Relaxed structures: amorphous Sb38As7S55

A learned potential made each cell by melting and quenching, and DFT then relaxed it at 0 K.

A cell of the glass, with its volume free (As7S54Sb37), relaxed in r2SCAN+rVV10:
98
Lattice="13.9957 0 0 0 13.9957 0 0 0 13.9957" pbc="T T T"
S 8.005 9.108 0.091
S 12.255 7.053 0.248
S 6.921 5.507 0.383
Sb 4.523 5.139 0.604
S 2.066 12.577 0.553
S 4.678 10.388 0.763
S 10.69 2.208 0.921
S 12.062 12.249 1.342
S 13.865 1.432 1.399
As 0.922 5.756 1.681
As 12.471 5.454 1.891
S 5.456 13.521 1.931
Sb 2.242 1.904 1.973
Sb 6.307 8.999 2.025
Sb 9.731 0.292 2.129
S 1.182 9.499 2.119
Sb 12.731 9.666 2.33
Sb 8.188 4.584 2.421
Sb 3.611 11.892 2.377
S 8.97 6.946 2.502
Sb 7.819 11.409 2.63
S 5.04 2.819 2.849
S 4.361 6.248 2.783
Sb 13.471 13.591 2.962
S 9.744 9.889 3.301
As 1.707 4.122 3.382
S 8.166 1.548 3.6
S 11.44 0.7 3.926
As 12.571 6.96 3.884
Sb 5.856 0.768 4.025
S 2.326 0.666 4.1
Sb 5.79 4.774 4.161
As 13.539 3.329 4.26
S 12.958 10.705 4.538
S 4.823 9.424 4.604
Sb 9.974 7.012 4.728
S 9.744 4.537 4.879
Sb 10.646 11.528 4.927
S 7.331 11.998 4.963
S 1.84 7.802 5.412
As 13.21 5.314 5.717
Sb 7.042 9.515 5.82
Sb 4.339 11.532 5.918
Sb 0.759 1.579 5.994
As 1.689 5.648 6.015
S 1.949 11.07 6.389
S 7.142 2.522 6.495
Sb 9.75 0.465 6.598
S 2.813 2.665 6.83
S 9.973 10.175 6.918
S 11.944 13.246 7.054
Sb 8.927 4.205 7.261
S 7.112 7.027 7.325
S 10.738 2.526 7.473
Sb 1.71 8.937 7.591
S 13.256 9.247 7.713
S 5.694 10.427 7.682
Sb 4.816 6.505 7.808
S 13.65 3.049 8.334
S 10.575 6.481 8.273
S 1.586 5.825 8.364
S 3.681 13.514 8.506
Sb 6.085 2.237 8.679
Sb 10.713 11.796 8.692
S 8.887 13.443 8.707
Sb 2.017 3.447 9.031
Sb 1.365 12.754 8.977
S 4.898 4.373 9.154
Sb 12.642 7.439 9.319
Sb 9.159 8.284 9.297
Sb 12.667 1.284 9.83
S 8.115 2.866 9.844
S 4.381 7.85 9.894
Sb 4.593 12.003 10.283
S 2.308 11.131 10.605
S 0.878 0.496 10.694
S 11.179 8.795 10.729
S 8.266 10.875 10.909
S 7.956 7.175 11.163
Sb 3.056 6.359 11.352
S 1.02 7.74 11.723
Sb 7.046 0.222 11.79
S 11.19 13.046 11.798
S 12.474 2.583 11.896
Sb 7.242 4.233 11.897
Sb 6.731 9.133 12.013
S 4.666 13.605 12.136
S 9.618 4.511 12.415
Sb 13.391 5.893 12.374
Sb 10.097 2.102 12.535
S 13.505 10.518 12.746
Sb 9.679 11.335 12.898
Sb 13.258 12.911 13.175
S 6.83 2.156 13.282
S 4.13 7.269 13.384
S 0.939 4.521 13.734
S 8.082 13.037 13.716
Sb 1.75 10.161 13.763

A cell of the glass, with its volume free (As7S56Sb39), relaxed in r2SCAN+rVV10:
102
Lattice="14.1218 0 0 0 14.1218 0 0 0 14.1218" pbc="T T T"
Sb 12.429 10.161 0.264
Sb 3.219 7.4 0.379
Sb 8.883 2.417 0.501
Sb 10.764 6.043 0.666
S 4.984 9.397 0.711
S 1.39 9.034 0.817
S 1.167 5.569 0.909
S 10.077 10.55 0.952
S 6.944 12.004 1.016
Sb 2.898 10.97 1.322
S 0.781 12.705 1.377
As 6.749 3.845 1.458
S 8.799 7.137 1.53
S 1.656 1.787 1.913
S 12.066 7.642 2.108
S 8.981 0.642 2.223
Sb 3.013 4.284 2.195
S 10.545 4.227 2.431
Sb 13.366 1.986 2.506
S 4.037 6.596 2.606
Sb 12.979 11.693 2.664
S 4.176 13.56 2.77
Sb 0.155 6.956 2.899
Sb 6.06 9.125 2.996
As 7.425 11.523 3.15
Sb 6.634 1.346 3.32
Sb 8.338 5.124 3.26
As 13.687 4.447 3.746
S 0.304 10.224 4.049
Sb 2.631 0.959 4.102
S 1.723 4.306 4.34
Sb 9.482 9.153 4.434
S 4.235 9.742 4.445
S 4.441 2.657 4.472
Sb 10.332 1.952 4.597
Sb 5.748 13.011 4.627
S 13.351 1.125 4.73
S 7.931 2.851 4.874
S 11.047 10.933 5.048
S 6.111 6.437 5.252
As 12.618 7.464 5.483
Sb 3.881 7.469 5.68
S 10.386 7.307 5.79
S 7.706 9.883 6.085
S 9.913 0.094 6.17
Sb 13.1 10.104 6.175
S 10.728 3.812 6.251
Sb 13.169 3.781 6.365
S 1.499 12.657 6.743
S 1.945 2.073 7.038
S 13.367 6.192 7.13
Sb 4.206 2.993 7.437
S 3.153 5.205 7.351
Sb 7.093 7.072 7.438
Sb 3.155 11.011 7.564
As 8.741 11.291 7.613
S 1.663 8.992 7.68
S 4.928 8.239 7.885
Sb 9.754 1.414 8.231
As 12.182 12.873 8.226
S 13.214 0.769 8.435
S 7.309 1.256 8.495
Sb 1.513 0.212 8.584
S 9.85 9.558 8.638
S 6.751 11.619 8.678
S 6.55 5.009 8.758
Sb 4.251 5.916 9.525
S 10.359 13.437 9.554
S 12.544 8.116 9.76
S 13.219 11.648 9.801
S 2.688 11.619 9.904
S 3.503 3.386 10.021
As 0.171 4.889 9.994
Sb 1.151 9.01 10.187
Sb 7.407 13.546 10.156
S 10.784 4.831 10.371
S 1.644 6.516 10.534
Sb 8.739 6.525 10.646
Sb 11.253 10.075 10.629
S 5.058 13.961 10.853
S 6.68 8.108 11.309
Sb 12.45 6.156 11.438
S 3.325 8.636 11.546
Sb 4.444 10.769 11.473
Sb 5.41 3.027 11.633
S 0.685 1.288 11.726
Sb 12.396 1.76 11.928
S 8.311 11.347 11.999
Sb 1.093 3.681 12.286
S 10.049 8.002 12.28
S 8.269 4.896 12.475
S 4.625 5.17 12.576
S 7.608 1.027 12.944
Sb 7.938 9.155 13.118
S 2.992 11.988 13.163
Sb 13.777 12.573 13.224
S 4.035 1.992 13.41
Sb 5.328 14.05 13.36
S 12.989 3.619 13.46
S 11.987 0.055 13.701
Sb 6.608 5.979 13.889
Sb 9.101 12.63 14.037

A cell of the glass, with its volume free (As7S54Sb37), relaxed in r2SCAN+rVV10:
98
Lattice="14.0177 0 0 0 14.0177 0 0 0 14.0177" pbc="T T T"
Sb 4.299 5.26 0.014
S 5.629 7.373 0.144
S 13.979 5.025 0.438
As 1.94 13.706 0.409
S 12.675 1.724 0.498
As 13.771 12.475 0.703
S 3.02 2.634 0.845
S 10.316 4.527 0.798
S 0.383 10.324 0.865
Sb 9.175 8.859 0.961
S 6.217 4.082 1.132
S 11.525 8.209 1.085
S 3.675 12.606 1.259
Sb 8.297 12.414 1.378
S 10.727 12.1 1.5
Sb 1.185 6.905 1.581
Sb 5.159 1.918 1.763
Sb 12.403 3.817 1.907
Sb 1.278 1.475 2.296
S 3.178 5.712 2.264
Sb 6.025 7.04 2.589
S 8.505 7.298 2.713
S 3.079 9.28 2.782
As 5.315 9.62 2.835
S 8.207 0.405 2.857
S 13.607 12.973 2.918
Sb 11.304 13.925 3.027
Sb 2.552 11.698 3.33
S 8.08 10.932 3.449
S 2.797 0.618 4.038
S 12.157 6.306 4.143
Sb 11.327 8.634 4.315
S 4.773 3.288 4.772
S 0.635 4.157 4.785
As 4.885 12.121 4.759
Sb 6.997 4.3 4.863
S 13.551 9.377 4.931
Sb 8.274 12.922 4.855
Sb 0.409 6.868 4.957
S 10.727 12.728 5.14
As 5.528 9.841 5.31
S 10.709 3.518 5.427
S 13.293 0.967 5.741
S 6.037 6.398 5.728
Sb 3.776 5.318 5.877
As 3.277 9.022 6.037
S 1.007 12.031 6.002
Sb 1.667 0.39 6.279
Sb 13.048 3.356 6.358
Sb 9.496 1.905 6.839
S 10.617 8.262 6.762
S 4.316 12.773 6.86
As 7.35 3.458 7.428
S 13.991 6.697 7.406
Sb 9.062 10.626 7.362
Sb 2.648 11.133 7.626
S 4.215 7.838 7.791
Sb 12.83 8.89 7.769
S 8.377 5.325 8.118
S 7.611 12.635 8.372
S 3.925 2.184 8.61
Sb 4.616 4.556 8.566
S 7.703 9.111 8.732
S 10.889 11.18 8.908
Sb 12.605 0.462 8.979
S 10.447 2.4 9.039
S 0.522 12.876 9.096
Sb 11.106 4.842 9.175
Sb 0.452 2.762 9.341
Sb 2.517 7.695 9.603
Sb 6.331 10.98 9.676
S 2.661 5.28 9.93
S 12.129 7.859 10.015
Sb 7.596 5.926 10.503
S 7.183 1.21 10.557
Sb 10.378 9.519 10.714
S 3.734 13.212 10.744
S 12.968 4.102 10.75
Sb 8.868 13.421 10.777
Sb 4.041 1.625 11.016
S 4.408 8.379 11.1
S 9.753 4.906 11.257
S 12.358 0.103 11.43
S 1.466 1.864 11.434
Sb 1.301 13.213 11.398
S 6.128 4.264 11.454
S 1.4 10.289 11.457
S 7.615 11.484 11.747
S 11.741 10.919 12.26
Sb 11.252 1.986 12.525
Sb 7.588 2.37 12.74
Sb 13.479 9.293 12.798
S 8.955 7.37 13.028
Sb 3.207 9.391 13.007
S 9.393 0.336 13.21
S 1.915 7.283 13.244
Sb 11.186 6.319 13.36
S 5.937 0.812 13.691

A cell of the glass, with its volume free (As7S56Sb39), relaxed in r2SCAN+rVV10:
102
Lattice="14.0752 0 0 0 14.0752 0 0 0 14.0752" pbc="T T T"
Sb 8.004 2.866 0.083
As 12.927 9.819 0.138
Sb 4.037 12.049 0.357
S 7.813 11.341 0.491
S 10.293 14.041 0.497
Sb 12.714 13.716 0.68
S 5.948 4.128 0.755
S 9.521 4.705 0.808
As 1.25 9.706 0.91
S 1.615 11.957 1.014
Sb 11.91 7.549 1.295
S 2.843 4.791 1.374
S 4.641 9.911 1.453
Sb 4.095 2.657 1.573
S 12.045 11.326 1.561
As 0.687 4.277 1.799
S 0.218 6.59 2.052
Sb 7.218 6.643 2.216
S 5.118 13.274 2.286
S 12.222 1.945 2.577
Sb 6.377 11.207 2.62
S 8.775 8.433 3.03
S 1.761 1.201 3.071
S 8.405 1.324 3.09
S 5.076 7.254 3.378
Sb 0.046 10.53 3.725
S 4.994 2.808 3.928
S 11.39 5.653 3.926
S 12.306 8.824 4.038
Sb 10.194 2.525 4.086
S 7.965 5.229 4.093
Sb 13.68 1.146 4.361
Sb 9.156 13.119 4.412
Sb 13.547 6.769 4.58
S 1.721 8.969 4.719
Sb 9.548 6.989 4.895
Sb 2.992 1.994 5.08
S 2.479 5.398 5.053
S 4.747 10.754 5.121
S 13.712 3.428 5.279
Sb 4.902 5.739 5.281
S 10.766 0.553 5.542
S 10.295 11.194 5.966
Sb 12.524 12.117 6.014
Sb 6.366 9.188 6.098
S 1.902 12.497 6.147
S 7.428 13.46 6.162
Sb 4.083 13.644 6.33
Sb 7.62 1.84 6.54
Sb 2.798 10.12 6.578
S 4.628 7.694 6.97
S 8.872 4.647 7.256
As 0.078 3.317 7.488
Sb 2.488 4.745 7.529
S 12.072 6.083 7.542
S 13.492 10.3 7.506
Sb 11.191 3.721 7.752
S 1.4 6.928 8.077
S 6.338 10.591 8.137
S 3.669 1.228 8.25
Sb 11.385 9.045 8.323
Sb 0.522 0.791 8.393
As 12.196 13.74 8.48
S 9.041 1.684 8.603
S 8.413 7.906 8.555
Sb 5.931 1.878 8.973
Sb 9.069 13.307 9.039
S 6.015 5.138 9.268
S 6.424 13.527 9.397
Sb 8.422 5.581 9.486
Sb 13.633 6.059 9.526
Sb 6.435 8.764 9.754
Sb 13.25 11.739 9.831
S 10.935 10.892 9.988
S 11.217 3.961 10.203
S 12.626 8.178 10.25
S 0.276 2.197 10.42
S 2.818 4.632 10.45
Sb 3.797 11.942 10.388
Sb 3.379 6.985 10.598
Sb 11.979 1.655 11.075
S 7.614 10.277 11.303
S 9.257 14.038 11.389
Sb 2.783 1.474 11.544
S 2.025 13.194 11.524
Sb 5.412 4.323 11.627
As 5.943 13.103 11.68
S 7.906 3.66 11.845
S 3.85 10.039 12.012
S 1.448 7.241 12.113
Sb 1.38 9.694 12.217
S 12.691 12.951 12.333
S 5.175 6.63 12.407
S 5.113 0.88 12.566
Sb 9.993 5.956 12.753
Sb 10.285 12.284 12.817
As 0.302 3.699 13.344
S 12.366 6.256 13.259
S 12.406 2.563 13.406
S 9.715 8.334 13.51
Sb 7.325 9.185 13.51
S 1.608 1.819 13.704

A cell of the glass, with its volume free (As7S54Sb37), relaxed in r2SCAN+rVV10:
98
Lattice="14.0073 0 0 0 14.0073 0 0 0 14.0073" pbc="T T T"
S 1.246 0.666 0.004
S 6.857 0.725 0.055
Sb 3.162 13.092 0.311
S 6.048 11.21 0.614
S 12.863 5.256 0.743
S 2.427 6.969 0.705
Sb 11.881 2.237 0.86
S 8.833 8.674 0.872
S 1.851 11.1 1.128
Sb 8.541 11.058 1.307
Sb 12.953 12.796 1.263
S 2.147 3.514 1.357
Sb 7.066 6.14 1.436
S 11.751 10.651 1.513
Sb 10.554 4.6 1.789
S 5.671 4.116 1.944
S 10.954 0.208 1.965
Sb 13.57 7.51 2.016
S 5.478 7.904 2.277
S 3.856 0.206 2.409
Sb 2.8 5.461 2.715
Sb 1.959 1.732 3.069
As 8.717 2.374 3.12
Sb 7.801 13.884 3.226
S 11.556 7.761 3.428
S 0.548 5.944 3.644
Sb 1.703 11.408 3.567
S 13.173 2.837 3.729
S 8.146 5.781 3.835
S 13.712 12.712 3.856
S 0.435 9.344 3.985
Sb 12.078 10.19 3.951
Sb 6.726 3.791 4.151
As 11.604 4.419 4.273
S 6.975 10.728 4.331
S 9.665 12.853 4.521
Sb 6.258 8.262 4.559
S 3.273 3.041 4.713
Sb 11.955 1.006 4.93
Sb 4.877 12.137 4.893
S 6.299 0.149 5.22
As 9.943 2.775 5.203
S 3.867 8.709 5.155
S 2.547 13.905 5.729
Sb 8.347 11.985 6.377
Sb 13.068 6.567 6.605
S 9.786 10.069 6.762
Sb 2.46 2.075 6.923
S 12.889 1.996 7.076
Sb 6.107 5.785 7.129
S 13.02 8.953 7.19
S 13.194 12.359 7.17
S 5.004 11.531 7.319
Sb 1.629 12.254 7.422
S 1.22 5.886 7.648
Sb 4.132 9.203 7.552
S 6.41 8.266 7.753
As 4.969 2.17 7.939
S 9.954 13.667 8.08
Sb 8.72 1.884 8.3
S 8.015 4.982 8.253
Sb 12.39 0.168 8.599
S 11.884 5.604 8.583
S 4.41 5.655 8.925
As 9.285 10.18 8.996
S 2.038 13.918 9.135
Sb 13.98 4.546 9.279
S 9.513 7.985 9.432
Sb 4.681 13.993 9.514
Sb 12.709 8.82 9.63
S 10.439 2.853 9.738
As 4.313 3.604 9.841
S 11.237 10.829 9.89
S 0.724 10.235 9.996
S 7.334 1.125 10.316
Sb 7.356 7.017 10.405
Sb 6.729 3.434 11.16
S 0.313 6.039 11.319
S 3.251 7.677 11.35
S 6.742 9.377 11.317
Sb 10.779 1.077 11.474
S 3.767 0.914 11.611
S 13.147 1.852 11.672
S 3.498 10.881 11.927
Sb 1.542 9.411 12.125
As 0.259 13.868 12.055
S 8.901 6.386 12.299
Sb 12.079 5.779 12.392
Sb 9.608 8.738 12.496
S 12.565 12.58 12.662
Sb 6.743 12.677 12.726
Sb 3.156 5.599 12.81
S 12.039 8.156 12.907
Sb 4.955 8.985 12.93
S 5.582 5.945 13.02
S 9.096 12.064 13.109
Sb 5.109 2.244 13.218
S 10.037 2.589 13.232

A cell of the glass, with its volume free (As7S56Sb39), relaxed in r2SCAN+rVV10:
102
Lattice="14.0123 0 0 0 14.0123 0 0 0 14.0123" pbc="T T T"
S 1.949 0.812 0.062
As 4.114 1.371 0.477
S 7.297 8.766 0.503
S 11.657 3.091 0.866
Sb 12.466 11.151 0.853
Sb 8.307 2.588 0.999
S 0.916 4.384 1.119
As 7.552 13.978 1.06
S 5.274 11.248 1.361
S 10.014 11.477 1.453
S 13.152 13.399 1.542
S 6.449 4.054 1.695
Sb 1.62 13.392 2.061
Sb 0.751 7.859 2.332
Sb 5.204 13.554 2.281
Sb 2.991 4.025 2.404
S 3.439 6.515 2.397
As 9.679 13.542 2.378
S 2.393 9.764 2.483
Sb 13.243 3.602 2.759
S 12.046 5.738 2.804
Sb 7.891 9.62 2.811
S 12.966 9.682 2.797
S 9.946 8.286 2.858
S 1.634 1.298 3.532
As 8.677 6.47 3.506
S 6.825 7.738 4.012
S 5.255 2.186 4.282
S 9.017 2.405 4.258
As 3.625 9.651 4.365
S 12.214 0.588 4.538
S 9.196 12.809 4.481
S 2.102 4.276 4.704
Sb 0.196 11.42 4.673
Sb 3.531 6.946 4.901
Sb 11.812 6.388 5.316
Sb 6.303 13.392 5.322
As 0.947 7.577 5.498
S 9.337 6.231 5.66
S 12.083 10.71 5.688
Sb 10.098 0.764 5.799
Sb 3.28 2.35 5.788
Sb 7.134 3.009 5.803
S 12.192 4.005 5.899
S 3.908 12.929 6.022
As 1.842 9.801 6.093
S 6.494 11.011 6.083
Sb 13.821 1.317 6.262
Sb 8.705 9.876 6.303
S 0.529 12.94 6.817
S 7.24 0.912 7.119
Sb 5.644 5.907 7.301
S 4.609 3.598 7.599
Sb 12.257 11.949 7.79
S 7.514 8.361 7.859
S 1.071 4.502 8
S 12.162 6.762 8.045
Sb 0.704 6.966 8.148
S 3.843 7.276 8.065
S 9.607 11.231 8.109
S 12.355 1.414 8.211
S 9.468 3.85 8.303
Sb 3.072 13.544 8.267
Sb 12.032 3.974 8.388
Sb 5.591 9.73 8.74
S 13.259 10.007 8.868
Sb 7.224 12.32 8.936
Sb 10.16 7.875 9.539
S 2.614 11.391 9.47
S 5.111 13.74 9.63
S 6.513 5.621 9.738
Sb 2.65 4.543 9.927
Sb 8.94 5.258 10.224
S 2.539 2.128 10.471
Sb 10.414 13.343 10.864
Sb 5.008 2.111 10.995
S 13.812 13.071 11.027
Sb 5.851 8.008 11.084
Sb 13.357 10.645 11.232
S 8.009 13.047 11.196
S 8.352 8.741 11.322
S 0.734 5.305 11.415
S 2.864 8.278 11.382
Sb 2.282 12.938 11.443
S 11.4 3.603 11.58
S 11.672 7.542 11.572
S 10.935 11.062 11.594
S 5.247 10.601 11.956
S 7.701 2.995 12.633
S 5.089 0.35 12.769
S 4.186 3.949 12.751
Sb 12.541 1.816 12.941
Sb 2.139 6.475 13.02
S 10.516 0.424 13.083
Sb 11.878 5.424 13.185
S 1.874 11.342 13.302
Sb 6.354 4.921 13.378
Sb 9.775 8.354 13.359
Sb 3.527 9.575 13.465
Sb 7.05 11.169 13.603
S 9.529 5.972 13.846
S 0.45 8.093 13.877
